Relaxed crystal structures

CsSb2Br7 (I4/mmm), relaxed in r2SCAN+rVV10:
{"group": "I4/mmm", "cell": {"a": 5.577, "c": 22.104}, "sites": [["Cs", "2b", 0, 0, 0.5], ["Sb", "4e", 0, 0, 0.1399], ["Br", "2a", 0, 0, 0], ["Br", "8g", 0, 0.5, 0.1226], ["Br", "4e", 0, 0, 0.2535]]}

CsSb2Br7 (Fmm2), relaxed in r2SCAN+rVV10:
{"group": "Fmm2", "cell": {"a": 21.242, "b": 8.387, "c": 8.13}, "sites": [["Cs", "4a", 0, 0, 0.51], ["Sb", "8d", 0.1436, 0, 0.0412], ["Br", "4a", 0, 0, -0.0403], ["Br", "16e", 0.1122, 0.2236, 0.243], ["Br", "8d", 0.26, 0, 0.1139]]}

CsSb2Br5Cl2 (Fmm2), relaxed in r2SCAN+rVV10:
{"group": "Fmm2", "cell": {"a": 20.614, "b": 8.489, "c": 8.037}, "sites": [["Cs", "4a", 0, 0, 0.51], ["Sb", "8d", 0.1475, 0, 0.0407], ["Br", "4a", 0, 0, -0.0393], ["Br", "16e", 0.1159, 0.2212, 0.244], ["Cl", "8d", 0.2598, 0, 0.1159]]}

CsSb2I5Cl2 (Fmm2), relaxed in r2SCAN+rVV10:
{"group": "Fmm2", "cell": {"a": 22.281, "b": 8.507, "c": 8.677}, "sites": [["Cs", "4a", 0, 0, 0.51], ["Sb", "8d", 0.1482, 0, 0.048], ["I", "4a", 0, 0, -0.0053], ["I", "16e", 0.1271, 0.2451, 0.261], ["Cl", "8d", 0.2549, 0, 0.0539]]}
